Relaxed structures: Ni3Mn on amorphous SiO2

The learned potential PET-MAD made the oxide and the electrode by melting and quenching. DFT then relaxed the atoms toward forces of 0.1 eV/Å.

A periodic stack of oxide and electrode (Mn27Ni81O68Si34), relaxed in r2SCAN:
210
Lattice="10.5 0 0 0 10.5 0 0 0 25.9494" pbc="T T T"
O 5.685 8.231 0.022
O 7.59 3.722 0.103
Si 4.234 8.93 0.287
O 8.083 9.375 0.303
Si 2.134 2.89 0.628
O 5.816 1.875 0.868
Si 6.999 8.372 0.958
O 1.064 8.521 1.112
Si 7.182 2.659 1.288
O 7.733 6.938 1.283
O 1.483 1.668 1.445
O 8.403 1.598 1.531
O 2.697 3.983 1.682
O 3.915 8.977 1.871
O 6.449 8.83 2.413
O 9.829 9.849 2.443
Si 0.806 9.14 2.599
O 6.809 3.401 2.698
Si 9.063 0.76 2.784
Si 7.9 6.62 2.853
Si 1.298 1.446 3.041
Si 4.972 9.151 3.078
O 1.705 10.372 3.221
Si 2.872 3.952 3.291
O 10.244 1.672 3.442
O 8.844 5.373 3.425
O 5.182 0.172 3.552
O 6.469 6.437 3.629
O 1.193 7.877 3.56
O 4.421 3.885 3.702
O 8.812 7.698 3.741
O 7.873 0.53 3.818
O 2.167 2.571 3.828
O 2.199 5.325 3.811
Si 5.922 3.429 4.07
O 4.413 8.288 4.294
Si 6.429 0.546 4.535
Si 1.629 6.651 4.524
Si 9.235 6.405 4.69
O 6.035 2.064 4.904
O 6.445 4.438 5.244
Si 6.525 6.058 5.226
O 0.215 6.245 5.256
O 2.683 7.093 5.681
O 6.536 10.005 5.748
O 8.037 6.367 5.807
Si 4.159 7.967 5.91
O 5.319 6.712 6.057
Ni 3.161 0.536 6.76
Ni 0.895 2.013 7.002
Ni 7.911 10.249 7.048
Ni 0.816 8.755 7.085
Ni 5.242 9.598 7.126
Ni 7.098 3.804 7.335
Ni 8.836 1.972 7.456
Ni 2.368 6.634 7.724
Ni 10.096 0.081 7.809
Ni 9.645 4.076 7.79
Ni 6.569 1.457 7.947
Ni 10.481 6.477 8.024
Ni 3.195 8.913 8
Ni 1.342 4.369 8.144
Ni 4.926 7.174 8.196
Mn 2.863 2.546 8.273
Mn 8.96 8.499 8.421
Ni 1.75 0.254 8.512
Ni 5.102 3.115 8.649
Ni 8.255 5.767 8.551
Ni 4.38 0.56 8.815
Ni 5.942 5.253 8.907
Ni 6.727 9.789 9.127
Ni 3.512 4.994 9.155
Ni 1.107 8.28 9.224
Mn 0.183 2.244 9.27
Mn 7.967 3.264 9.397
Mn 8.502 0.669 9.573
Ni 7.03 7.475 9.784
Ni 4.855 8.826 9.849
Ni 1.306 5.927 9.893
Ni 3.215 7.287 9.871
Mn 6.141 1.688 10.269
Ni 1.818 3.689 10.436
Ni 9.946 4.452 10.449
Mn 9.596 6.916 10.419
Mn 0.097 10.058 10.443
Mn 2.712 9.887 10.538
Ni 3.471 1.921 10.561
Mn 7.39 5.202 10.753
Mn 4.882 3.969 10.969
Ni 8.42 9.114 10.989
Mn 5.175 6.719 11.216
Ni 4.849 0.107 11.365
Ni 9.309 2.213 11.371
Ni 1.189 1.544 11.512
Ni 1.628 7.705 11.473
Ni 3.011 5.521 11.581
Ni 6.266 8.861 11.753
Ni 7.145 3.11 11.992
Mn 7.289 0.579 12.299
Mn 0.625 5.74 12.38
Mn 7.949 7.07 12.447
Ni 2.828 3.199 12.498
Ni 10.086 8.24 12.525
Ni 3.726 8.559 12.492
Ni 1.396 9.716 12.602
Ni 9.603 0.107 12.655
Ni 3.106 0.852 12.776
Mn 5.137 2.108 12.785
Mn 8.826 4.593 12.772
Ni 0.44 3.346 13.119
Mn 6.09 5.138 13.104
Ni 3.968 6.375 13.546
Ni 8.771 2.185 13.725
Ni 5.881 7.662 13.69
Ni 5.197 10.032 13.695
Ni 7.97 9.131 13.763
Ni 0.775 1.066 13.916
Ni 2.284 4.951 13.911
Ni 1.743 7.533 13.903
Ni 4.312 3.913 14.336
Ni 9.772 6.758 14.304
Mn 6.637 3.191 14.592
Mn 2.708 10.091 14.618
Ni 0.228 9.196 14.74
Ni 6.938 0.772 14.755
Ni 2.276 2.656 14.848
Ni 4.462 1.472 15.015
Mn 7.524 6.448 14.955
Ni 4.04 8.209 15.04
Ni 8.74 4.315 15.105
Ni 9.237 0.366 15.284
Mn 0.553 4.895 15.369
Ni 10.345 2.548 15.468
Mn 5.065 5.866 15.79
Mn 6.281 9.028 15.786
Ni 2.629 6.514 15.93
Ni 8.664 8.364 15.992
Ni 0.439 7.363 16.258
Mn 1.37 0.697 16.361
Ni 7.999 2.328 16.368
Ni 3.026 4.333 16.401
Ni 5.221 3.426 16.525
Ni 2.161 8.779 16.55
Ni 7.126 4.735 16.744
Ni 5.9 1.229 16.848
Ni 9.157 6.075 16.769
Mn 4.089 10.162 16.9
Ni 3.418 1.982 17.041
Ni 7.903 10.443 17.119
Ni 10.307 9.539 17.151
Ni 1.274 3.017 17.256
Ni 9.586 3.88 17.338
Ni 4.48 7.76 17.276
Ni 9.875 1.415 17.492
Ni 1.079 5.436 17.538
Mn 7.043 7.149 17.566
O 3.948 4.717 19.639
O 2.563 9.881 19.562
O 2.656 2.221 19.68
O 4.224 7.49 19.742
O 7.18 0.509 19.757
O 9.259 9.252 20.034
O 5.155 2.433 20.192
Si 3.791 9.017 20.232
Si 2.222 0.798 20.346
Si 3.754 3.251 20.343
O 4.903 10.212 20.273
O 0.616 0.772 20.518
Si 5.835 1.024 20.543
Si 4.189 6.042 20.577
Si 7.91 9.919 20.724
Si 10.18 10.114 21.118
O 6.833 8.911 21.413
O 5.533 5.691 21.479
O 2.93 6.073 21.614
O 8.842 0.234 21.83
O 2.993 0.773 21.803
O 3.314 8.723 21.759
O 3.247 3.536 21.874
O 6.413 1.234 22.055
O 0.47 9.192 22.164
Si 2.932 4.89 22.742
Si 3.396 10.001 22.757
Si 6.205 8.829 22.937
Si 5.602 5.853 23.135
O 4.97 9.899 23.233
O 5.504 7.445 23.273
O 7.756 3.109 23.443
Si 6.805 1.802 23.517
O 1.533 4.898 23.542
O 4.236 5.155 23.702
O 7.564 8.925 23.802
Si 0.714 9.377 23.753
O 2.216 10.029 23.887
O 6.907 5.396 23.988
O 5.384 2.048 24.248
O 7.615 0.847 24.539
O 0.771 7.945 24.456
O 9.956 10.136 24.452
Si 7.971 4.282 24.556
O 9.509 4.856 24.573
Si 8.366 9.952 24.758
Si 0.618 4.855 24.898
Si 4.745 1.545 25.649
O 0.97 3.467 25.632
O 3.12 7.943 25.594
O 3.377 2.383 25.706
O 4.339 10.472 25.743
Si 1.543 7.587 25.834
O 1.129 6.02 25.937

A periodic stack of oxide and electrode (Mn27Ni81O68Si34), relaxed in r2SCAN:
210
Lattice="10.5 0 0 0 10.5 0 0 0 26.6107" pbc="T T T"
O 3.24 0.666 0.242
O 2.233 4.204 0.655
O 9.599 8.134 1
O 4.827 9.139 1.016
Si 0.108 6.883 1.21
Si 6.212 8.351 1.216
O 9.805 5.477 1.387
O 7.384 9.435 1.444
Si 3.798 10.291 1.457
O 9.645 0.186 1.817
O 1.257 1.939 1.943
Si 8.9 9.255 1.966
O 2.517 9.483 2.032
Si 1.979 3.412 2.067
O 9.425 2.89 2.327
O 4.568 0.863 2.402
Si 10.285 1.499 2.526
O 0.976 7.347 2.508
O 6.051 7.321 2.472
Si 9.895 4.424 2.622
O 3.38 3.183 2.825
O 0.984 4.31 2.99
O 3.466 7.146 3.027
Si 2.24 8.216 3.006
Si 4.047 1.885 3.529
O 8.79 8.709 3.488
Si 4.913 7.565 3.618
O 9.05 5.178 3.737
O 10.418 1.008 4.082
O 4.845 9.14 4.059
O 2.985 1.067 4.42
O 5.245 2.487 4.453
O 8.003 2.51 4.54
O 2.043 8.922 4.458
Si 6.563 3.135 5.041
O 6.758 4.76 4.957
Si 8.285 5.39 5.127
O 5.244 7.069 5.132
Si 8.355 8.592 5.052
Si 2.617 10.228 5.258
O 8.384 6.983 5.45
O 6.924 9.227 5.459
Si 10.332 0.428 5.599
Si 5.309 8.816 5.699
O 9.458 9.557 5.801
Si 8.619 2.75 6.077
O 1.329 0.17 6.156
O 9.069 4.329 6.153
O 3.924 9.871 6.2
O 9.663 1.627 6.492
O 7.016 2.684 6.615
Ni 4.979 7.139 7.191
Ni 1.038 6.316 7.923
Mn 3.267 5.501 7.964
Ni 5.687 4.991 8.094
Ni 3.649 10.472 8.1
Mn 4.198 3.015 8.239
Ni 8.577 9.065 8.178
Ni 9.238 6.642 8.299
Ni 7.008 7.032 8.33
Ni 6.788 2.659 8.582
Mn 2.712 8.106 8.744
Mn 5.677 9.077 8.678
Ni 10.176 4.469 8.79
Ni 1.881 3.854 9.039
Ni 0.132 8.298 9.049
Ni 7.919 4.759 9.075
Ni 1.494 10.336 9.106
Ni 7.703 0.489 9.374
Ni 5.272 1.057 9.356
Ni 4.71 6.679 9.51
Ni 2.848 1.67 9.574
Ni 0.502 2.043 9.758
Ni 8.816 2.657 9.884
Mn 1.17 6.179 10.217
Ni 9.941 10.377 10.243
Mn 5.822 4.065 10.277
Mn 7.86 8.519 10.251
Ni 6.804 6.184 10.488
Ni 9.199 6.297 10.569
Mn 3.445 4.667 10.661
Mn 3.613 9.957 10.671
Ni 1.263 8.858 10.93
Ni 6.909 2.064 11.076
Ni 10.432 4.139 11.063
Mn 6.191 10.283 11.073
Ni 4.397 2.259 11.229
Ni 5.54 8.045 11.267
Ni 1.606 0.665 11.455
Ni 1.97 2.949 11.504
Mn 3.238 7.352 11.542
Ni 8.105 4.281 11.647
Ni 8.383 0.257 11.941
Ni 9.466 8.38 11.924
Ni 10.068 1.925 12.017
Ni 5.029 5.76 12.114
Ni 1.553 5.144 12.469
Ni 7.473 6.608 12.578
Mn 5.873 3.548 12.727
Mn 1.025 7.46 12.718
Ni 9.712 5.912 12.827
Ni 7.185 8.871 12.857
Ni 2.555 9.366 12.952
Ni 4.813 9.595 12.977
Ni 3.551 1.214 13.098
Mn 0.219 10.159 13.181
Mn 6.297 0.862 13.387
Ni 8.012 2.427 13.354
Mn 3.426 3.887 13.366
Ni 10.011 3.785 13.543
Ni 1.425 2.099 13.662
Ni 5.362 7.47 13.695
Ni 7.644 4.715 14.01
Ni 3.194 6.559 13.986
Mn 9.384 7.87 14.343
Ni 8.454 10.178 14.257
Ni 5.265 5.209 14.535
Ni 9.816 1.554 14.573
Mn 0.985 5.89 14.742
Ni 1.418 8.383 14.825
Ni 2.358 0.14 14.939
Ni 7.251 6.971 14.98
Ni 4.718 0.568 15.123
Mn 6.043 2.942 15.142
Ni 3.774 8.758 15.106
Ni 6.23 9.241 15.063
Ni 3.285 2.429 15.355
Ni 9.291 5.539 15.45
Ni 0.796 3.651 15.477
Ni 8.701 3.236 15.749
Ni 3.046 4.796 15.689
Ni 7.253 1 15.762
Mn 10.404 9.934 15.856
Mn 1.025 1.534 16.242
Mn 5.091 6.957 16.296
Ni 6.908 4.98 16.368
Ni 2.48 7.012 16.4
Mn 8.118 9.22 16.579
Mn 10.326 7.366 16.787
Ni 5.258 1.648 17.129
Ni 4.838 9.715 17.094
Ni 9.157 1.083 17.18
Mn 4.83 4.013 17.224
Ni 0.942 5.256 17.209
Ni 3.098 0.931 17.287
Ni 7.88 6.963 17.272
Mn 2.07 9.298 17.255
Ni 2.372 3.26 17.438
Ni 7.285 2.835 17.516
Ni 8.892 4.899 17.631
Ni 10.368 3.118 17.736
Ni 6.965 0.35 17.983
Ni 3.2 5.556 18.056
Ni 3.918 7.792 18.24
Ni 0.819 0.728 18.33
Ni 10.041 9.226 18.251
Ni 5.837 5.948 18.43
Ni 1.522 7.279 18.53
Mn 6.344 8.411 18.476
O 10.438 3.52 19.705
O 2.303 2.45 20.42
O 5.95 5.848 20.488
O 4.769 1.155 20.556
Si 0.732 2.465 20.733
O 0.071 0.988 20.844
O 10.261 8.715 20.778
Si 10.043 4.527 20.977
Si 3.765 2.372 21.069
O 4.49 3.791 21.127
O 8.431 4.539 21.055
O 0.063 6.057 21.162
Si 7.353 5.695 21.386
O 8.159 7.092 21.402
Si 9.754 7.394 21.61
Si 5.056 5.149 21.743
Si 10.42 10.103 21.672
Si 4.664 0.469 22.05
O 0.367 3.51 21.974
O 3.889 9.552 22.139
O 3.882 5.868 22.549
O 9.031 10.064 22.543
O 3.628 1.676 22.558
O 1.259 9.93 22.554
O 6.444 5.144 22.65
O 6.022 0.512 22.92
O 9.909 7.759 23.208
Si 2.632 9.36 23.176
O 2.494 7.801 23.563
Si 8.929 8.957 23.769
O 10.118 1.846 23.885
Si 3.575 6.655 23.944
O 7.522 8.202 24.032
O 4.963 7.37 24.387
Si 6.108 0.723 24.543
O 3 10.187 24.498
O 7.57 1.338 24.917
Si 9.176 1.052 25.011
O 4.824 1.599 25.021
O 2.098 2.098 25.039
O 2.947 5.623 25.033
Si 6.211 8.191 24.999
O 9.353 9.911 25.027
Si 0.552 2.565 25.073
O 0.649 4.187 25.209
O 5.896 9.765 25.203
Si 3.298 1.051 25.309
Si 1.726 5.138 26.016
O 10.037 1.833 26.197
O 1.068 6.537 26.544
O 6.522 7.548 26.45

A periodic stack of oxide and electrode (Mn27Ni81O68Si34), relaxed in r2SCAN:
210
Lattice="10.5 0 0 0 10.5 0 0 0 27.3211" pbc="T T T"
Si 2.637 5.345 0.137
O 0.421 2.128 0.16
Si 1.225 9.554 0.165
O 0.63 8.1 0.444
Si 10.469 6.645 0.55
O 1.134 5.533 0.732
O 3.494 4.455 1.201
O 5.969 8.213 1.247
Si 3.509 2.819 1.289
O 1.134 10.479 1.483
Si 0.818 1.569 1.647
O 9.346 6.746 1.693
O 4.803 2.153 1.952
O 2.171 2.343 2.073
O 6.546 0.149 2.291
Si 6.377 9.045 2.578
O 10.083 1.75 2.677
Si 5.784 1.41 2.982
O 7.854 8.505 3.085
Si 8.977 7.316 3.152
O 5.056 8.874 3.534
O 6.756 2.565 3.566
O 8.242 6.108 3.924
O 10.451 7.546 3.884
O 9.85 3.937 4.067
Si 9.978 2.317 4.201
O 5.003 0.772 4.263
O 2.615 10.354 4.335
O 4.06 3.913 4.392
Si 4.184 9.867 4.522
O 1.862 5.503 4.664
O 0.894 1.914 4.838
Si 8.965 5.028 4.862
Si 0.84 6.755 5.032
O 8.645 1.864 5.08
Si 7.243 2.763 5.11
Si 3.355 5.152 5.25
Si 1.962 0.863 5.478
O 7.748 4.243 5.572
O 4.043 6.569 5.561
Si 4.292 2.937 5.745
O 10.052 5.922 5.75
O 1.758 7.784 5.856
O 3.264 1.733 5.982
O 5.871 2.573 6.002
O 4.133 9.126 5.958
Si 3.348 7.774 6.541
O 3.65 4.208 6.637
O 1.188 0.193 6.704
Ni 10.309 5.301 7.582
Ni 0.653 1.572 7.996
Ni 0.05 9.701 7.95
Ni 5.899 6.458 8.34
Ni 9.275 3.244 8.448
Ni 1.228 3.835 8.451
Ni 3.731 4.439 8.601
Ni 8.243 5.512 8.638
Ni 1.847 6.149 8.579
Ni 10.309 7.422 8.571
Ni 3.766 7.463 8.7
Mn 7.937 8.464 8.93
Ni 1.752 8.613 9.002
Ni 9.254 0.641 9.228
Ni 7.289 1.898 9.239
Ni 6.183 4.23 9.196
Ni 4.844 2.303 9.26
Ni 2.549 2.393 9.584
Ni 5.542 0.178 9.763
Ni 1.418 0.352 9.871
Ni 3.636 9.47 9.962
Mn 10.337 4.902 10.13
Ni 5.689 8.22 10.112
Ni 0.081 2.366 10.16
Ni 4.575 5.883 10.311
Ni 6.963 6.322 10.357
Ni 9.201 6.927 10.428
Ni 8.13 3.751 10.486
Ni 2.283 4.734 10.465
Ni 7.54 10.18 10.739
Mn 1.495 7.053 10.811
Mn 10.049 9.246 10.758
Ni 4.071 3.382 11.226
Mn 3.424 0.935 11.355
Ni 8.648 1.558 11.404
Mn 6.108 1.994 11.357
Ni 6.133 4.538 11.566
Ni 1.944 9.408 11.606
Ni 3.848 7.818 11.684
Ni 1.71 2.826 11.849
Ni 7.73 8.122 11.841
Ni 0.332 0.806 12.099
Ni 8.385 5.517 12.145
Mn 5.516 9.61 12.139
Ni 9.909 3.52 12.163
Ni 1.086 5.18 12.513
Mn 3.621 5.471 12.512
Ni 10.147 7.246 12.548
Mn 6.051 6.673 12.744
Ni 7.683 3.264 12.851
Ni 8.859 9.835 13.08
Ni 7.035 0.805 13.25
Ni 2.003 7.492 13.161
Ni 5.328 3.551 13.422
Ni 0.571 9.297 13.528
Ni 3.375 9.61 13.473
Ni 2.09 1.078 13.639
Mn 4.613 1.238 13.626
Ni 9.256 1.748 13.667
Mn 2.969 3.354 13.798
Ni 9.773 5.161 14.032
Ni 8.262 7.131 13.973
Ni 0.596 3.146 14.179
Mn 4.281 7.531 14.176
Ni 6.761 9.036 14.246
Ni 7.186 5.02 14.35
Mn 2.169 5.718 14.699
Ni 6.8 2.559 14.938
Ni 4.741 5.206 14.917
Ni 0.232 7.146 14.928
Mn 0.268 0.531 15.143
Ni 8.248 0.52 15.316
Ni 8.92 3.444 15.421
Mn 2.096 8.703 15.434
Mn 9.092 8.801 15.473
Ni 3.329 0.352 15.716
Mn 5.841 0.494 15.672
Mn 6.514 7.06 15.789
Ni 1.969 2.301 15.934
Mn 4.431 2.73 15.899
Ni 4.77 8.871 15.997
Ni 0.459 4.539 16.24
Mn 8.829 5.992 16.171
Ni 2.907 4.484 16.532
Mn 6.486 4.41 16.644
Mn 3.999 6.687 16.768
Ni 7.086 9.345 16.809
Ni 10.311 2.172 16.93
Ni 1.652 6.65 16.898
Mn 7.828 2.019 17.174
Ni 0.334 8.537 17.2
Ni 1.323 0.197 17.26
Ni 9.373 10.432 17.365
Ni 2.913 8.828 17.653
Ni 3.189 1.532 17.849
Ni 4.796 10.284 17.809
Ni 5.557 1.947 17.864
Ni 1.622 3.41 18.085
Mn 9.173 4.044 18.063
Ni 10.201 6.255 18.058
Mn 8.648 8.154 18.248
Ni 7.568 5.989 18.292
Ni 4.09 3.635 18.358
Mn 5.716 7.999 18.365
Ni 5.262 5.62 18.497
Ni 2.789 5.584 18.63
Mn 7.035 0.149 18.798
Ni 6.715 3.736 18.842
O 7.769 1.301 20.363
O 10.085 2.679 20.393
O 10.351 10.485 20.787
Si 9.39 1.282 20.873
O 0.25 7.791 20.966
O 0.826 5.066 21.085
Si 0.014 3.729 21.56
Si 0.829 6.526 21.826
Si 0.035 9.194 21.783
O 6.256 10.445 21.848
Si 7.207 1.262 21.981
O 2.32 6.932 22.329
O 8.795 1.361 22.41
O 9.195 4.258 22.371
O 0.858 2.8 22.598
O 4.072 8.895 22.623
O 9.12 9.087 22.575
O 1.367 9.326 22.74
O 6.397 2.272 22.959
Si 5.429 9.66 23.037
O 10.362 6.432 23.135
Si 2.626 8.326 23.121
O 6.592 8.624 23.548
Si 9.553 5.141 23.695
Si 8.15 9.05 23.855
O 4.978 0.351 24.058
Si 0.67 2.818 24.212
Si 5.576 1.854 24.324
O 8.022 0.021 24.512
O 8.242 5.566 24.53
O 0.117 4.297 24.585
O 4.511 3.001 24.674
O 2.689 8.034 24.717
O 2.064 2.371 24.847
O 10.117 1.802 24.873
O 8.793 8.085 24.952
O 6.469 1.701 25.666
Si 3.241 3.066 25.677
Si 8.402 6.707 25.681
Si 7.489 0.492 25.976
O 2.757 4.566 26.033
O 4.941 8.317 26.032
Si 3.364 8.113 26.192
O 0.377 10.261 26.304
Si 10.172 1.215 26.369
O 9.672 6.246 26.537
O 7.09 6.968 26.565
O 6.959 9.689 26.729
O 8.659 1.081 26.893
Si 6.235 8.283 26.985
O 2.752 9.374 26.994
O 3.509 2.283 27.064
O 3.2 6.811 27.132

A periodic stack of oxide and electrode (Mn27Ni81O68Si34), relaxed in r2SCAN:
210
Lattice="10.5 0 0 0 10.5 0 0 0 26.4851" pbc="T T T"
Si 7.411 3.817 0.087
O 3.571 8.615 0.095
O 6.152 4.817 0.224
O 0.052 2.444 0.499
Si 4.659 5.229 0.679
O 8.574 8.998 0.727
O 7.14 2.391 0.806
O 8.73 4.411 0.8
O 2.589 1.996 0.997
O 0.764 4.928 1.095
Si 10.127 3.788 1.298
O 4.622 6.63 1.514
Si 3.506 7.815 1.517
O 4.079 4.06 1.618
O 2.04 7.174 1.671
O 4.978 1.554 1.916
Si 3.702 2.547 2.013
O 9.922 7.003 1.996
Si 0.841 6.214 2.08
Si 9.269 8.481 2.072
Si 6.5 1.99 2.226
O 10.476 9.441 2.534
O 3.698 8.826 2.756
O 10.058 3.503 2.904
O 7.387 0.865 2.997
O 6.431 3.293 3.227
O 8.063 8.589 3.158
O 1.112 1.047 3.46
O 3.181 2.589 3.541
O 7.484 6.039 3.475
O 1.06 5.572 3.573
Si 0.319 10.213 3.901
Si 7.173 7.568 3.99
Si 0.218 4.306 4.157
O 5.666 8.014 4.223
Si 4.39 9.025 4.201
O 4.864 0.062 4.339
Si 8.048 0.837 4.5
Si 2.025 1.938 4.451
O 9.454 0.16 4.609
Si 6.705 3.169 4.821
O 8.122 2.39 4.977
O 1.147 3.249 5.01
O 9.52 4.954 5.044
Si 8.068 5.615 4.971
O 1.093 9.35 5.004
O 5.546 2.302 5.521
O 6.895 4.615 5.525
O 7.885 7.192 5.471
O 3.464 8.803 5.516
O 7.07 0.103 5.582
O 2.519 0.934 5.618
Si 5.524 0.68 5.692
Si 2.205 9.81 6.165
O 4.887 0.266 7.086
Ni 2.103 3.599 7.157
Ni 7.21 7.4 7.369
Mn 2.823 6.018 7.543
Ni 6.759 4.959 7.618
Ni 4.515 8.829 7.703
Ni 10.366 3.229 7.796
Ni 7.903 9.839 7.843
Ni 9.389 6.015 7.971
Ni 3.516 1.371 8.108
Ni 4.342 3.982 8.077
Ni 1.106 1.331 8.324
Ni 10.264 9.858 8.319
Ni 6.612 2.764 8.373
Ni 5.136 6.449 8.423
Ni 2.158 9.671 8.386
Ni 8.856 1.454 8.748
Ni 0.776 7.627 8.809
Mn 0.892 5.089 8.95
Mn 6.057 0.527 8.967
Mn 8.641 4.045 9.02
Ni 8.879 8.083 8.996
Mn 6.324 8.519 9.22
Ni 2.517 3.187 9.383
Mn 7.479 6.244 9.459
Mn 3.248 7.68 9.481
Ni 4.724 2.267 9.938
Mn 5.715 4.426 9.943
Ni 4.137 9.814 9.984
Mn 0.233 2.521 10.14
Ni 3.441 5.335 10.25
Ni 0.26 0.188 10.389
Ni 2.533 1.063 10.406
Mn 8.335 10.11 10.417
Mn 7.435 2.421 10.59
Ni 9.674 6.109 10.629
Ni 1.502 6.726 10.928
Mn 5.519 7.009 10.941
Ni 10.235 8.369 10.89
Ni 1.952 9.236 10.987
Mn 1.343 4.329 11.349
Ni 7.872 7.771 11.255
Ni 5.961 9.419 11.427
Mn 9.317 3.98 11.546
Ni 7.287 5.142 11.655
Ni 4.549 0.781 11.802
Mn 3.302 3.054 11.808
Ni 9.386 1.496 11.973
Ni 3.511 7.716 11.993
Ni 5.66 2.982 12.252
Mn 4.957 5.273 12.328
Mn 6.936 0.824 12.471
Ni 1.388 1.237 12.605
Mn 10.082 9.849 12.702
Ni 2.748 5.638 12.783
Ni 1.298 7.959 12.972
Ni 7.869 2.902 13.115
Ni 0.38 5.632 13.089
Ni 9.353 7.462 13.074
Ni 3.11 9.806 13.104
Ni 7.599 9.157 13.185
Ni 6.922 6.834 13.42
Ni 5.189 8.294 13.55
Ni 10.164 3.263 13.65
Ni 8.653 5.154 13.674
Ni 3.636 1.573 13.793
Ni 1.874 3.467 13.754
Ni 4.15 3.844 14.145
Ni 6.473 4.593 14.096
Ni 5.441 10.494 14.064
Ni 10.1 1.101 14.42
Ni 4.581 6.131 14.441
Ni 7.859 0.691 14.644
Ni 6 2.321 14.602
Mn 3.075 7.893 14.791
Mn 1.191 9.707 14.844
Ni 9.255 9.236 14.946
Ni 2.048 5.7 14.954
Ni 0.323 7.383 15.054
Ni 1.869 1.437 15.266
Ni 8.417 6.907 15.283
Mn 8.281 3.146 15.44
Ni 6.894 8.969 15.384
Mn 10.271 5.031 15.471
Ni 3.614 10.197 15.533
Ni 2.528 3.709 15.982
Ni 0.245 2.814 16.147
Ni 5.396 4.565 16.13
Mn 4.196 2.088 16.193
Mn 5.842 7.037 16.23
Mn 6.267 0.583 16.464
Ni 0.025 0.553 16.704
Ni 3.596 5.969 16.711
Ni 1.698 7.329 16.946
Ni 10.296 8.723 16.991
Ni 8.368 10.069 17.046
Mn 7.659 5.272 17.08
Ni 3.894 8.385 17.099
Ni 6.478 2.845 17.191
Ni 8.6 1.859 17.333
Ni 9.946 6.443 17.336
Ni 1.355 4.983 17.43
Ni 8.013 7.797 17.356
Mn 1.973 9.86 17.51
Ni 2.128 1.934 17.58
Ni 9.59 4.044 17.696
Ni 6.067 9.07 17.686
Ni 4.244 0.246 17.786
Ni 3.915 3.825 17.825
O 4.839 3.995 19.565
O 2.512 2.203 20.479
O 7.389 3.097 20.475
O 10.247 3.246 20.475
Si 3.617 3.462 20.603
Si 6.019 3.94 20.775
O 2.343 4.511 20.809
O 10.487 9.113 20.919
O 9.054 1.001 21.038
Si 1.295 3.233 21.029
Si 8.837 2.611 21.105
O 6.41 5.442 21.227
O 8.564 6.995 21.198
O 4.829 3.283 21.745
Si 9.669 7.994 21.827
Si 9.83 10.342 21.844
Si 7.36 6.394 22.128
O 1.135 2.958 22.613
O 8.89 9.235 22.627
O 8.687 3.018 22.654
O 6.591 7.643 22.816
O 0.093 7.129 22.853
O 0.33 0.474 22.961
O 8.007 5.5 23.304
O 2.312 5.018 23.577
Si 8.667 4.124 23.821
Si 1.207 3.887 23.915
O 4.887 9.386 24.141
O 3.331 7.336 24.186
Si 6.274 8.471 24.167
O 10.2 4.388 24.262
Si 0.351 7.534 24.415
O 1.148 8.944 24.406
Si 0.562 10.436 24.484
Si 2.672 6.008 24.786
O 7.382 9.384 24.849
O 7.762 3.558 25.021
O 9.425 7.744 25.137
Si 4.226 8.269 25.144
O 1.828 3.244 25.246
O 1.206 6.498 25.307
O 5.665 7.464 25.327
O 9.663 10.421 25.287
O 1.557 0.769 25.417
Si 8.752 9.14 25.625
O 3.631 5.396 25.919
Si 1.5 2.097 26.321
